Relaxed structures: F-43m AlAs(110) on I-42m Cu2CdSnS4(103)

5 cells of AlAs(110) on 2 of Cu2CdSnS4(103), with [001] along [010]; the film is strained by −0.7% and −1.9% in the plane and +1.0% along its normal. The learned potential PET-MAD placed the film on the substrate, for up to three pairs of terminations. DFT then relaxed up to 6 Å on each side of the interface, with the rest of the substrate held and the rest of the film rigid, and the same atoms of each slab alone.

The interface (45 Al, 45 As, 16 Cd, 32 Cu, 64 S and 16 Sn atoms), relaxed in r2SCAN+rVV10:
218
Lattice="5.559 0 0 0 19.8994 0 0 0 56" pbc="T T F"
S 4.041 6.797 7.202
S 1.261 16.747 7.202
S 4.191 2.835 8.012
S 1.412 12.785 8.012
Sn 3.199 4.939 8.284
Sn 0.42 14.889 8.284
S 1.479 9.309 8.72
S 4.258 19.259 8.72
Cu 3.093 1.235 9.075
Cd 0.037 7.326 9.112
Cu 0.314 11.184 9.075
Cd 2.816 17.275 9.112
S 1.323 5.151 9.761
S 4.102 15.101 9.761
Cu 5.364 3.387 9.896
Cu 2.584 13.337 9.896
S 1.262 1.57 10.259
S 4.041 11.52 10.259
Sn 2.769 9.493 10.729
Sn 5.548 19.443 10.729
S 4.149 7.566 11.264
S 1.369 17.515 11.264
Cu 2.773 5.741 11.469
Cu 5.553 15.691 11.469
S 4.175 3.93 11.79
S 1.395 13.88 11.79
Cd 2.768 1.87 12.265
Cd 5.548 11.819 12.265
S 1.437 9.812 12.75
S 4.217 19.762 12.75
Cu 0 8.036 13.019
Cu 2.78 17.986 13.019
S 1.342 6.18 13.236
S 4.122 16.129 13.236
Sn 0 4.226 13.777
Sn 2.78 14.175 13.777
S 1.342 2.272 14.318
S 4.122 12.222 14.318
Cu 0 0.416 14.535
Cu 2.78 10.365 14.535
S 4.217 8.589 14.804
S 1.437 18.539 14.804
Cd 2.78 6.555 15.293
Cd 0 16.505 15.293
S 4.217 4.521 15.783
S 1.437 14.471 15.783
Cu 2.78 2.745 16.052
Cu 0 12.695 16.052
S 4.122 0.889 16.268
S 1.342 10.838 16.268
Sn 0 8.885 16.81
Sn 2.78 18.834 16.81
S 1.342 6.931 17.351
S 4.122 16.88 17.351
Cu 0 5.074 17.568
Cu 2.78 15.024 17.568
S 1.437 3.298 17.837
S 4.217 13.248 17.837
Cd 0 1.264 18.326
Cd 2.78 11.214 18.326
S 4.217 9.18 18.816
S 1.437 19.13 18.816
Cu 2.78 7.404 19.084
Cu 0 17.354 19.084
S 4.122 5.548 19.301
S 1.342 15.497 19.301
Sn 2.78 3.594 19.843
Sn 0 13.543 19.843
S 4.122 1.64 20.384
S 1.342 11.589 20.384
Cu 0 9.733 20.601
Cu 2.78 19.683 20.601
S 1.437 7.957 20.87
S 4.217 17.906 20.87
Cd 0 5.923 21.359
Cd 2.78 15.873 21.359
S 1.437 3.889 21.849
S 4.217 13.839 21.849
Cu 0 2.113 22.117
Cu 2.78 12.063 22.117
S 1.342 0.257 22.334
S 4.122 10.206 22.334
Sn 2.78 8.252 22.875
Sn 0 18.202 22.875
S 4.122 6.298 23.417
S 1.342 16.248 23.417
Cu 2.78 4.442 23.634
Cu 0 14.392 23.634
S 4.217 2.666 23.902
S 1.437 12.615 23.902
Cd 2.78 0.632 24.392
Cd 0 10.582 24.392
S 1.437 8.548 24.881
S 4.217 18.498 24.881
Cu 0 6.772 25.15
Cu 2.78 16.721 25.15
S 1.342 4.915 25.367
S 4.122 14.865 25.367
Sn 0.013 2.935 25.888
Sn 2.814 12.89 25.924
S 1.214 0.944 26.42
Cu 2.922 9.28 26.441
S 4.347 11.07 26.544
Cu 5.321 19.058 26.815
Cd 3.243 5.403 26.919
S 4.424 7.559 26.93
S 1.214 17.246 26.933
Cd 0.058 15.084 27.531
S 4.023 3.192 27.716
S 1.658 13.196 28.007
S 3.575 19.634 28.236
Cu 0.439 11.309 28.32
S 1.837 9.507 28.419
Cu 2.032 1.389 28.533
Sn 0.53 7.502 28.708
Cu 0.125 3.959 28.97
S 1.736 5.445 28.958
Sn 2.41 17.586 29.112
S 0.684 2.187 30.175
S 5.271 14.797 30.369
Cd 4.289 0.625 30.518
Cu 3.299 5.631 30.531
Cd 3.377 9.322 30.495
S 5.151 11.048 30.451
S 0.28 18.369 30.473
S 4.901 7.081 30.8
Cu 4.253 16.752 30.786
Cu 4.161 12.981 30.868
As 2.372 12.684 32.337
Al 1.036 14.71 32.258
Al 1.265 2.607 32.351
As 2.395 4.725 32.444
Al 0.832 10.808 32.409
As 2.651 0.635 32.518
Al 0.903 6.658 32.535
As 2.6 16.562 32.456
Al 1.258 18.552 32.514
As 2.101 8.751 32.595
As 5.276 2.713 34.33
Al 3.765 4.667 34.445
As 5.065 10.742 34.449
Al 3.688 12.741 34.404
As 5.268 14.616 34.376
Al 3.931 0.695 34.534
As 5.07 6.715 34.506
Al 3.684 8.735 34.459
Al 3.89 16.603 34.49
As 5.308 18.589 34.453
Al 1.014 2.713 36.433
Al 0.971 10.698 36.436
As 2.45 0.731 36.48
As 2.416 4.695 36.482
Al 1 6.691 36.46
As 2.372 8.704 36.504
As 2.405 12.671 36.483
Al 1.014 14.649 36.45
As 2.454 16.619 36.476
Al 1.075 18.62 36.49
Al 3.804 0.724 38.491
As 5.207 2.715 38.491
Al 3.804 4.704 38.491
As 5.207 6.695 38.491
Al 3.804 8.684 38.491
As 5.207 10.675 38.491
Al 3.804 12.664 38.491
As 5.207 14.655 38.491
Al 3.804 16.644 38.491
As 5.207 18.634 38.491
As 2.428 0.725 40.514
Al 1.025 2.714 40.514
As 2.428 4.705 40.514
Al 1.025 6.694 40.514
As 2.428 8.685 40.514
Al 1.025 10.674 40.514
As 2.428 12.665 40.514
Al 1.025 14.654 40.514
As 2.428 16.645 40.514
Al 1.025 18.634 40.514
Al 3.804 0.724 42.537
As 5.207 2.715 42.537
Al 3.804 4.704 42.537
As 5.207 6.695 42.537
Al 3.804 8.684 42.537
As 5.207 10.675 42.537
Al 3.804 12.664 42.537
As 5.207 14.655 42.537
Al 3.804 16.644 42.537
As 5.207 18.634 42.537
Al 1.044 2.716 44.532
Al 1.044 6.696 44.532
Al 1.044 10.676 44.532
Al 1.044 14.656 44.532
Al 1.044 18.636 44.532
As 2.458 0.726 44.58
As 2.458 4.706 44.58
As 2.458 8.686 44.58
As 2.458 12.666 44.58
As 2.458 16.646 44.58
As 5.204 2.712 46.548
As 5.204 6.692 46.548
As 5.204 10.672 46.548
As 5.204 14.652 46.548
As 5.204 18.632 46.548
Al 3.792 0.722 46.676
Al 3.792 4.702 46.676
Al 3.792 8.682 46.676
Al 3.792 12.662 46.676
Al 3.792 16.642 46.676
Al 1.464 2.716 48.136
Al 1.464 6.696 48.136
Al 1.464 10.676 48.136
Al 1.464 14.656 48.136
Al 1.464 18.636 48.136
As 2.617 0.724 48.83
As 2.617 4.703 48.83
As 2.617 8.683 48.83
As 2.617 12.663 48.83
As 2.617 16.643 48.83

The strained slab of F-43m AlAs(110) alone (45 Al and 45 As atoms), relaxed in r2SCAN+rVV10:
90
Lattice="5.559 0 0 0 19.8994 0 0 0 30.24" pbc="T T F"
As 2.583 0.734 6.795
As 2.583 4.714 6.795
As 2.583 8.694 6.795
As 2.583 12.674 6.795
As 2.583 16.654 6.795
Al 1.42 2.724 7.481
Al 1.42 6.704 7.481
Al 1.42 10.684 7.481
Al 1.42 14.664 7.48
Al 1.42 18.644 7.481
Al 3.757 0.734 8.957
Al 3.757 4.714 8.957
Al 3.757 8.694 8.957
Al 3.757 12.674 8.957
Al 3.757 16.653 8.957
As 5.17 2.724 9.074
As 5.17 6.704 9.074
As 5.17 10.684 9.074
As 5.17 14.663 9.074
As 5.17 18.643 9.074
As 2.425 0.733 11.048
As 2.425 4.713 11.048
As 2.425 8.693 11.048
As 2.425 12.673 11.048
As 2.425 16.653 11.048
Al 1.009 2.723 11.096
Al 1.009 6.703 11.096
Al 1.009 10.683 11.096
Al 1.009 14.663 11.096
Al 1.009 18.643 11.096
Al 3.774 0.732 13.095
As 5.177 2.722 13.095
Al 3.774 4.711 13.095
As 5.177 6.702 13.095
Al 3.774 8.691 13.095
As 5.177 10.682 13.095
Al 3.774 12.671 13.095
As 5.177 14.662 13.095
Al 3.774 16.651 13.095
As 5.177 18.642 13.095
As 2.397 0.732 15.118
Al 0.995 2.721 15.118
As 2.397 4.712 15.118
Al 0.995 6.701 15.118
As 2.397 8.692 15.118
Al 0.995 10.681 15.118
As 2.397 12.672 15.118
Al 0.995 14.661 15.118
As 2.397 16.652 15.118
Al 0.995 18.641 15.118
Al 3.774 0.732 17.141
As 5.177 2.722 17.141
Al 3.774 4.711 17.141
As 5.177 6.702 17.141
Al 3.774 8.691 17.141
As 5.177 10.682 17.141
Al 3.774 12.671 17.141
As 5.177 14.662 17.141
Al 3.774 16.651 17.141
As 5.177 18.642 17.141
Al 1.014 2.723 19.136
Al 1.014 6.703 19.136
Al 1.014 10.683 19.136
Al 1.014 14.663 19.136
Al 1.014 18.643 19.136
As 2.427 0.734 19.184
As 2.427 4.713 19.184
As 2.427 8.693 19.184
As 2.427 12.673 19.184
As 2.427 16.653 19.184
As 5.174 2.719 21.152
As 5.174 6.699 21.152
As 5.174 10.679 21.152
As 5.174 14.659 21.152
As 5.174 18.639 21.152
Al 3.761 0.729 21.28
Al 3.761 4.709 21.28
Al 3.761 8.689 21.28
Al 3.761 12.669 21.28
Al 3.761 16.649 21.28
Al 1.434 2.723 22.74
Al 1.434 6.703 22.74
Al 1.434 10.683 22.74
Al 1.434 14.663 22.74
Al 1.434 18.643 22.74
As 2.587 0.731 23.434
As 2.587 4.71 23.434
As 2.587 8.69 23.434
As 2.587 12.67 23.434
As 2.587 16.65 23.434

The interface (45 Al, 45 As, 16 Cd, 32 Cu, 64 S and 16 Sn atoms), relaxed in r2SCAN+rVV10:
218
Lattice="5.559 0 0 0 19.8994 0 0 0 56" pbc="T T F"
S 1.44 4.508 7.14
S 4.22 14.458 7.14
S 1.763 0.429 7.71
S 4.543 10.379 7.71
Cu 5.519 5.867 7.834
Cu 2.74 15.816 7.834
Cd 0.376 2.361 8.112
Cd 3.156 12.311 8.112
S 3.922 6.999 8.668
S 1.143 16.948 8.668
Cu 3.119 9.232 8.84
Cu 0.34 19.182 8.84
Sn 2.778 4.881 9.136
Sn 5.557 14.831 9.136
Cu 2.57 1.009 9.738
S 4.047 2.866 9.691
Cu 5.349 10.958 9.738
S 1.268 12.815 9.691
S 1.377 9.266 10.198
S 4.156 19.215 10.198
Cd 0.015 7.168 10.652
Cd 2.795 17.118 10.652
S 1.421 5.133 11.161
S 4.2 15.083 11.161
Cu 5.532 3.353 11.384
Cu 2.753 13.303 11.384
S 1.346 1.516 11.639
S 4.125 11.465 11.639
Sn 2.777 9.516 12.173
Sn 5.556 19.466 12.173
S 4.122 7.563 12.71
S 1.342 17.512 12.71
Cu 2.78 5.707 12.926
Cu 0 15.656 12.926
S 4.217 3.93 13.195
S 1.437 13.88 13.195
Cd 2.78 1.896 13.684
Cd 0 11.846 13.684
S 1.437 9.812 14.174
S 4.217 19.762 14.174
Cu 0 8.036 14.443
Cu 2.78 17.986 14.443
S 1.342 6.18 14.66
S 4.122 16.129 14.66
Sn 0 4.226 15.201
Sn 2.78 14.175 15.201
S 1.342 2.272 15.742
S 4.122 12.222 15.742
Cu 0 0.416 15.959
Cu 2.78 10.365 15.959
S 4.217 8.589 16.228
S 1.437 18.539 16.228
Cd 2.78 6.555 16.717
Cd 0 16.505 16.717
S 4.217 4.521 17.207
S 1.437 14.471 17.207
Cu 2.78 2.745 17.476
Cu 0 12.695 17.476
S 4.122 0.889 17.692
S 1.342 10.838 17.692
Sn 0 8.885 18.234
Sn 2.78 18.834 18.234
S 1.342 6.931 18.775
S 4.122 16.88 18.775
Cu 0 5.074 18.992
Cu 2.78 15.024 18.992
S 1.437 3.298 19.261
S 4.217 13.248 19.261
Cd 0 1.264 19.75
Cd 2.78 11.214 19.75
S 4.217 9.18 20.24
S 1.437 19.13 20.24
Cu 2.78 7.404 20.508
Cu 0 17.354 20.508
S 4.122 5.548 20.725
S 1.342 15.497 20.725
Sn 2.78 3.594 21.267
Sn 0 13.543 21.267
S 4.122 1.64 21.808
S 1.342 11.589 21.808
Cu 0 9.733 22.025
Cu 2.78 19.683 22.025
S 1.437 7.957 22.294
S 4.217 17.906 22.294
Cd 0 5.923 22.783
Cd 2.78 15.873 22.783
S 1.437 3.889 23.273
S 4.217 13.839 23.273
Cu 0 2.113 23.541
Cu 2.78 12.063 23.541
S 1.342 0.257 23.758
S 4.122 10.206 23.758
Sn 2.78 8.252 24.299
Sn 0 18.202 24.299
S 4.122 6.298 24.841
S 1.342 16.248 24.841
Cu 2.78 4.442 25.058
Cu 0 14.392 25.058
S 1.399 12.627 25.231
S 4.242 2.648 25.377
Cd 0.002 10.609 25.796
Cd 2.661 0.722 25.94
S 1.372 8.526 26.219
S 4.228 18.611 26.359
Cu 0.148 6.636 26.481
Cu 2.758 16.849 26.58
S 4.073 14.948 26.7
S 1.417 4.813 26.851
Sn 2.725 12.991 27.226
Sn 5.403 3.019 27.604
S 4 10.974 27.748
Cu 2.805 8.938 27.957
S 1.347 1.105 28.139
S 4.2 7.158 28.114
Cu 5.47 19.205 28.277
S 1.401 17.409 28.379
Cd 5.553 15.323 28.709
Cu 0.288 11.491 28.809
Cd 2.779 5.178 28.941
S 1.431 13.338 29.205
S 1.325 9.676 29.443
S 3.981 3.278 30.12
Sn 5.252 7.999 30.135
Cu 2.51 1.472 30.165
S 4.03 19.514 30.214
Sn 2.553 17.551 30.505
S 3.874 15.498 30.657
S 1.761 6.533 30.808
As 1.089 1.701 32.128
Al 5.053 3.533 32.161
As 1.096 13.665 32.335
Al 5.139 19.717 32.272
As 1.101 9.763 32.545
As 0.894 17.642 32.518
As 0.649 5.698 32.586
Al 5.151 15.518 32.552
Al 5.108 7.925 32.82
Al 5.463 11.746 33.038
Al 2.236 1.727 34.312
As 3.734 3.682 34.31
As 3.748 19.689 34.347
Al 2.278 5.633 34.464
Al 2.237 13.748 34.468
As 3.707 15.703 34.509
Al 2.349 17.709 34.508
As 3.55 7.709 34.608
Al 2.252 9.758 34.633
As 3.645 11.749 34.594
As 0.948 1.746 36.44
Al 5.034 3.692 36.447
As 0.9 5.676 36.495
Al 5.064 7.681 36.531
As 0.922 13.718 36.531
Al 5.077 15.697 36.526
As 0.916 17.699 36.497
Al 5.056 19.688 36.461
As 0.847 9.712 36.595
Al 5.071 11.742 36.562
Al 2.284 1.751 38.532
As 3.686 3.742 38.532
Al 2.284 5.731 38.532
As 3.686 7.722 38.532
Al 2.284 9.711 38.532
As 3.686 11.702 38.532
Al 2.284 13.691 38.532
As 3.686 15.681 38.532
Al 2.284 17.671 38.532
As 3.686 19.661 38.532
As 0.907 1.752 40.554
Al 5.063 3.741 40.555
As 0.907 5.732 40.554
Al 5.063 7.721 40.555
As 0.907 9.712 40.554
Al 5.063 11.701 40.555
As 0.907 13.691 40.554
Al 5.063 15.681 40.555
As 0.907 17.671 40.554
Al 5.063 19.661 40.555
Al 2.284 1.751 42.578
As 3.686 3.742 42.577
Al 2.284 5.731 42.578
As 3.686 7.722 42.577
Al 2.284 9.711 42.578
As 3.686 11.702 42.577
Al 2.284 13.691 42.578
As 3.686 15.681 42.577
Al 2.284 17.671 42.578
As 3.686 19.661 42.577
As 0.937 1.753 44.621
Al 5.082 3.743 44.573
As 0.937 5.733 44.621
Al 5.082 7.723 44.573
As 0.937 9.713 44.621
Al 5.082 11.703 44.573
As 0.937 13.693 44.621
Al 5.082 15.683 44.573
As 0.937 17.673 44.621
Al 5.082 19.663 44.573
As 3.683 3.739 46.589
As 3.683 7.719 46.589
As 3.683 11.699 46.589
As 3.683 15.679 46.589
As 3.683 19.659 46.589
Al 2.271 1.749 46.716
Al 2.271 5.729 46.716
Al 2.271 9.709 46.716
Al 2.271 13.689 46.716
Al 2.271 17.669 46.716
Al 5.502 3.743 48.177
Al 5.502 7.723 48.177
Al 5.502 11.703 48.177
Al 5.502 15.683 48.177
Al 5.502 19.662 48.177
As 1.096 1.75 48.87
As 1.096 5.73 48.87
As 1.096 9.71 48.87
As 1.096 13.69 48.87
As 1.096 17.67 48.87
